Relaxed surfaces of ScC4W2Re2 (P-3m1)

Miller indices refer to the conventional cell with roughly a = 2.9 Å, c = 13.2 Å. A slab's termination, or an adsorbate's site, needn't be the most stable one. Unless it was free, the lattice is the bulk crystal's, which may come from another functional.

A (01-12) slab (20 C, 10 Re, 5 Sc and 10 W atoms), relaxed in r2SCAN:
45
Lattice="2.9414 0 0 0 14.1937 0 0 0 25.8706" pbc="T T F"
C 1.471 12.372 7.624
W 0 10.94 7.658
C 1.471 4.492 7.86
Sc 0 14.089 7.92
Re 0 5.79 8.101
C 1.471 1.606 8.262
W 0 3.021 8.738
Re 0 8.353 8.791
C 1.471 9.861 8.87
W 1.471 11.907 9.844
C 0 5.207 10.049
C 0 13.397 10.11
Re 1.471 6.707 10.332
Sc 1.471 0.843 10.466
C 0 2.542 10.757
Re 1.471 9.317 10.991
W 1.471 4.04 11.231
C 0 10.858 11.222
W 0 12.871 12.224
C 1.471 6.061 12.353
C 1.471 0.176 12.6
Re 0 7.597 12.611
Sc 0 1.829 12.935
C 1.471 3.481 13.271
Re 0 10.254 13.26
C 1.471 11.79 13.517
W 0 4.98 13.646
C 0 6.993 14.649
W 1.471 13.811 14.639
Re 1.471 8.534 14.88
C 0 1.115 15.113
Sc 1.471 2.814 15.404
Re 1.471 11.144 15.539
C 0 4.454 15.761
C 0 12.644 15.821
W 1.471 5.944 16.026
C 1.471 7.99 17
W 0 0.637 17.133
Re 0 9.498 17.079
C 1.471 2.051 17.608
Re 0 12.061 17.77
Sc 0 3.762 17.951
C 1.471 13.359 18.01
C 1.471 5.479 18.246
W 0 6.911 18.213

A (01-11) slab (20 C, 10 Re, 5 Sc and 10 W atoms), relaxed in r2SCAN:
45
Lattice="2.9414 0 0 -1.4707 13.4905 0 0 0 27.2102" pbc="T T F"
W 1.471 10.32 7.569
C 0 11.726 7.771
Re 1.471 7.662 8.319
Sc 1.471 13.369 8.347
C 0 9.094 8.65
C 1.471 1.479 8.954
C 1.471 4.326 9.03
Re 0 5.646 9.419
W 0 2.803 9.649
W 0 10.926 9.902
C 1.471 12.34 10.405
Re 0 8.194 10.569
Sc 1.471 0.393 11.021
C 1.471 9.661 11.092
C 0 4.791 11.32
C 0 2.03 11.576
Re 1.471 6.216 11.817
W 1.471 3.437 12.276
W 1.471 11.462 12.413
Re 1.471 8.699 12.991
C 0 12.876 13.02
C 0 10.172 13.509
Sc 0 0.962 13.605
C 1.471 5.242 13.701
C 1.471 2.538 14.19
Re 0 6.716 14.219
W 0 3.953 14.797
W 0 11.977 14.935
Re 0 9.198 15.393
C 1.471 13.384 15.634
C 1.471 10.623 15.89
C 0 5.754 16.118
Sc 1.471 1.531 16.189
Re 1.471 7.22 16.641
C 0 3.074 16.805
W 1.471 4.488 17.309
W 1.471 12.611 17.562
Re 1.471 9.768 17.791
C 0 11.088 18.18
C 1.471 0.445 18.256
C 1.471 6.32 18.561
Sc 0 2.045 18.863
Re 0 7.753 18.891
C 1.471 3.689 19.439
W 0 5.094 19.641

A (0001) slab (8 C, 4 Re, 2 Sc and 4 W atoms), relaxed in r2SCAN:
18
Lattice="2.9414 0 0 0 5.0947 0 0 0 28.1478" pbc="T T F"
Sc 0 5.092 7.67
C 0 1.684 8.944
C 1.471 4.206 8.889
W 1.471 0.863 10.182
W 0 3.372 10.151
C 0 1.703 11.704
C 1.471 4.248 11.678
Re 1.471 0.844 12.994
Re 0 3.405 12.979
Re 0 1.704 15.153
Re 1.471 4.237 15.169
C 1.471 0.845 16.444
C 0 3.394 16.47
W 0 1.684 17.966
W 1.471 4.27 17.997
C 1.471 0.864 19.204
C 0 3.436 19.259
Sc 1.471 2.55 20.478

A (01-14) slab (24 C, 12 Re, 6 Sc and 12 W atoms), relaxed in r2SCAN:
54
Lattice="2.9414 0 0 0 16.7131 0 0 0 25.6329" pbc="T T F"
C 1.471 1.809 7.336
Sc 0 16.54 7.521
W 0 3.198 7.589
C 1.471 14.792 7.712
C 0 11.22 7.817
C 0 5.547 7.998
Re 1.471 7.086 8
Re 1.471 9.814 8.038
W 0 13.359 8.092
C 0 3.2 9.543
W 1.471 4.812 9.534
Sc 1.471 1.463 9.689
C 1.471 12.819 9.681
C 0 16.513 9.774
Re 0 8.565 9.94
Re 0 11.255 9.924
W 1.471 14.994 9.946
C 1.471 7.012 10.031
C 1.471 4.785 11.635
W 0 6.32 11.614
C 0 14.382 11.589
Sc 0 3.098 11.776
Re 1.471 12.85 11.81
C 1.471 1.413 11.888
Re 1.471 10.082 11.911
W 0 16.593 11.963
C 0 8.529 12.081
C 1.471 15.949 13.552
C 0 6.352 13.745
W 1.471 7.885 13.67
Re 0 14.396 13.722
Re 0 11.628 13.823
Sc 1.471 4.667 13.857
W 1.471 1.445 14.019
C 0 2.98 13.998
C 1.471 10.096 14.044
C 0 0.753 15.602
W 0 9.484 15.687
Re 1.471 13.223 15.709
Re 1.471 15.913 15.693
Sc 0 6.302 15.944
C 1.471 7.965 15.859
C 0 11.659 15.952
W 0 2.953 16.099
C 1.471 4.566 16.09
W 1.471 11.119 17.541
Re 0 0.679 17.633
C 1.471 2.218 17.635
Re 0 14.664 17.595
C 1.471 13.258 17.816
C 0 9.686 17.921
W 1.471 4.567 18.044
Sc 1.471 7.938 18.112
C 0 5.956 18.297

A (01-13) slab (20 C, 10 Re, 5 Sc and 10 W atoms), relaxed in r2SCAN:
45
Lattice="2.9414 0 0 -1.4707 15.2939 0 0 0 25.5439" pbc="T T F"
C 0 8.642 7.724
Re 1.471 7.213 7.769
C 1.471 12.161 8.07
Sc 0 13.899 8.124
C 0 0.546 8.194
W 0 10.715 8.275
W 1.471 1.885 8.627
C 1.471 4.047 9.294
Re 0 5.624 9.41
Re 0 8.349 9.779
C 1.471 9.936 9.762
W 1.471 12.041 10.336
C 0 13.558 10.366
Sc 1.471 15.207 10.499
C 1.471 1.63 10.573
W 0 3.221 10.77
C 0 5.332 11.508
Re 1.471 6.886 11.543
Re 1.471 9.653 11.879
C 0 11.211 11.879
W 0 13.348 12.533
C 1.471 14.881 12.676
Sc 1.471 1.273 12.772
C 0 2.959 12.868
W 1.471 4.492 13.011
C 1.471 6.629 13.665
Re 0 8.187 13.665
Re 0 10.954 14.001
C 1.471 12.507 14.036
W 1.471 14.618 14.774
C 1.471 0.916 14.971
Sc 0 2.633 15.045
C 1.471 4.282 15.178
W 0 5.799 15.208
C 0 7.904 15.781
Re 1.471 9.49 15.765
Re 1.471 12.215 16.134
C 0 13.793 16.25
W 1.471 0.661 16.917
C 0 2 17.35
W 1.471 7.125 17.269
Sc 1.471 3.941 17.42
C 0 5.679 17.474
C 1.471 9.198 17.82
Re 0 10.627 17.775
